Relaxed structures: P-3m1 ZrTe2(0001) on I4122 CdAs2(100)

8 cells of ZrTe2(0001) on 3 of CdAs2(100), with [11-20] along [010]; the film is strained by +2.1% and +0.2% in the plane and −1.4% along its normal. The learned potential PET-MAD placed the film on the substrate, for up to three pairs of terminations. DFT then relaxed up to 6 Å on each side of the interface, with the rest of the substrate held and the rest of the film rigid, and the same atoms of each slab alone.

The interface (72 As, 36 Cd, 32 Te and 16 Zr atoms), relaxed in r2SCAN+rVV10:
156
Lattice="0 7.9968 0 -14.1025 0 0 0 0 50.4" pbc="T T F"
Cd -14.021 0.507 7.012
Cd -9.32 0.507 7.012
Cd -4.62 0.507 7.012
As -12.112 2.208 7.101
As -7.411 2.208 7.101
As -2.71 2.208 7.101
As -13.511 3.607 8.539
As -8.81 3.607 8.539
As -4.109 3.607 8.539
As -11.251 0.548 8.712
As -6.551 0.548 8.712
As -1.85 0.548 8.712
As -9.939 2.097 10.108
As -5.238 2.097 10.108
As -0.537 2.097 10.108
Cd -11.802 4.062 10.526
Cd -7.101 4.062 10.526
Cd -2.4 4.062 10.526
Cd -13.014 0.09 10.79
Cd -8.313 0.09 10.79
Cd -3.612 0.09 10.79
As -9.995 5.995 11.151
As -5.295 5.995 11.151
As -0.594 5.995 11.151
As -13.515 4.482 12.649
As -8.814 4.482 12.649
As -4.113 4.482 12.649
As -11.165 7.513 12.649
As -6.464 7.513 12.649
As -1.763 7.513 12.649
As -12.34 5.998 14.164
As -7.639 5.998 14.164
As -2.938 5.998 14.164
Cd -9.402 0 14.648
Cd -4.701 0 14.648
Cd 0 0 14.648
Cd -10.577 3.998 14.648
Cd -5.876 3.998 14.648
Cd -1.175 3.998 14.648
As -12.34 1.999 15.132
As -7.639 1.999 15.132
As -2.938 1.999 15.132
As -11.165 0.484 16.647
As -6.464 0.484 16.647
As -1.763 0.484 16.647
As -13.515 3.514 16.647
As -8.814 3.514 16.647
As -4.113 3.514 16.647
As -9.989 1.999 18.163
As -5.288 1.999 18.163
As -0.588 1.999 18.163
Cd -12.927 0 18.647
Cd -8.226 0 18.647
Cd -3.526 0 18.647
Cd -11.752 3.998 18.647
Cd -7.051 3.998 18.647
Cd -2.35 3.998 18.647
As -9.989 5.998 19.131
As -5.288 5.998 19.131
As -0.588 5.998 19.131
As -13.515 4.482 20.646
As -8.814 4.482 20.646
As -4.113 4.482 20.646
As -11.165 7.513 20.646
As -6.464 7.513 20.646
As -1.763 7.513 20.646
As -12.34 5.998 22.161
As -7.639 5.998 22.161
As -2.938 5.998 22.161
Cd -9.402 0 22.645
Cd -4.701 0 22.645
Cd 0 0 22.645
Cd -10.577 3.998 22.645
Cd -5.876 3.998 22.645
Cd -1.175 3.998 22.645
As -12.34 1.999 23.129
As -7.639 1.999 23.129
As -2.938 1.999 23.129
As -11.165 0.484 24.644
As -6.464 0.484 24.644
As -1.763 0.484 24.644
As -13.515 3.514 24.644
As -8.814 3.514 24.644
As -4.113 3.514 24.644
As -9.972 1.986 26.153
As -5.288 1.992 26.154
As -0.59 2.002 26.156
Cd -11.742 4.007 26.62
Cd -7.054 4.002 26.647
Cd -2.318 4.028 26.616
Cd -12.977 7.951 26.579
Cd -3.532 7.992 26.727
Cd -8.139 0.015 26.783
As -9.992 6.004 26.991
As -5.32 5.97 27.266
As -0.617 6.006 27.262
As -11.03 7.736 28.397
As -8.977 4.344 28.51
As -3.98 4.501 28.747
As -1.76 7.665 28.684
As -13.341 4.643 28.811
As -6.471 7.487 28.816
As -7.707 5.791 30.033
As -12.433 6.597 29.987
As -3.134 6.328 30.166
Cd -5.826 4.019 30.599
Cd -1.036 4.884 30.725
Cd -10.23 5.593 30.824
Te -6.118 2.038 33.04
Te -9.716 7.95 33.11
Te -13.268 1.949 33.156
Te -9.684 3.925 33.153
Te -2.623 3.949 33.209
Te -13.28 5.923 33.229
Te -6.08 6.001 33.172
Te -2.627 7.952 33.19
Zr -7.363 7.987 34.843
Zr -10.931 1.931 34.895
Zr -3.799 1.945 34.939
Zr -7.29 4.008 34.903
Zr -10.886 5.962 34.913
Zr -0.296 3.921 35.007
Zr -3.776 5.988 34.984
Zr -0.319 7.955 34.957
Te -8.521 1.983 36.578
Te -8.512 5.995 36.607
Te -5.046 7.987 36.645
Te -1.495 1.939 36.726
Te -12.014 3.941 36.676
Te -5 3.953 36.669
Te -1.469 5.948 36.73
Te -12.047 7.945 36.667
Te -13.233 1.962 39.872
Te -6.181 1.962 39.872
Te -9.707 3.961 39.872
Te -2.656 3.961 39.872
Te -13.233 5.96 39.872
Te -6.181 5.96 39.872
Te -9.707 7.96 39.872
Te -2.656 7.96 39.872
Zr -10.894 1.954 41.615
Zr -3.843 1.954 41.615
Zr -7.369 3.954 41.615
Zr -0.317 3.954 41.615
Zr -10.894 5.953 41.615
Zr -3.843 5.953 41.615
Zr -7.369 7.952 41.615
Zr -0.317 7.952 41.615
Te -8.555 1.964 43.361
Te -1.504 1.964 43.361
Te -12.081 3.963 43.361
Te -5.029 3.963 43.361
Te -8.555 5.962 43.361
Te -1.504 5.962 43.361
Te -12.081 7.961 43.361
Te -5.029 7.961 43.361

The strained slab of P-3m1 ZrTe2(0001) alone (32 Te and 16 Zr atoms), relaxed in r2SCAN+rVV10:
48
Lattice="0 7.9968 0 -14.1025 0 0 0 0 24" pbc="T T F"
Te -13.219 1.954 6.89
Te -6.167 1.952 6.888
Te -9.693 3.953 6.888
Te -2.643 3.952 6.89
Te -13.219 5.953 6.889
Te -6.168 5.951 6.888
Te -9.693 7.951 6.89
Te -2.642 7.95 6.887
Zr -10.873 1.948 8.633
Zr -3.824 1.945 8.634
Zr -7.35 3.943 8.633
Zr -0.298 3.941 8.636
Zr -10.876 5.947 8.633
Zr -3.823 5.943 8.634
Zr -7.348 7.941 8.634
Zr -0.299 7.94 8.632
Te -8.538 1.953 10.374
Te -1.488 1.952 10.375
Te -12.064 3.954 10.374
Te -5.013 3.953 10.375
Te -8.538 5.951 10.374
Te -1.486 5.953 10.376
Te -12.063 7.952 10.374
Te -5.013 7.95 10.374
Te -13.244 1.957 13.624
Te -6.192 1.957 13.624
Te -9.718 3.956 13.624
Te -2.667 3.956 13.624
Te -13.244 5.955 13.624
Te -6.192 5.955 13.624
Te -9.718 7.954 13.624
Te -2.667 7.954 13.624
Zr -10.905 1.949 15.367
Zr -3.854 1.949 15.367
Zr -7.38 3.948 15.367
Zr -0.328 3.948 15.367
Zr -10.905 5.947 15.367
Zr -3.854 5.947 15.367
Zr -7.38 7.947 15.367
Zr -0.328 7.947 15.367
Te -8.566 1.958 17.113
Te -1.515 1.958 17.113
Te -12.092 3.957 17.113
Te -5.04 3.957 17.113
Te -8.566 5.957 17.113
Te -1.515 5.957 17.113
Te -12.092 7.956 17.113
Te -5.04 7.956 17.113
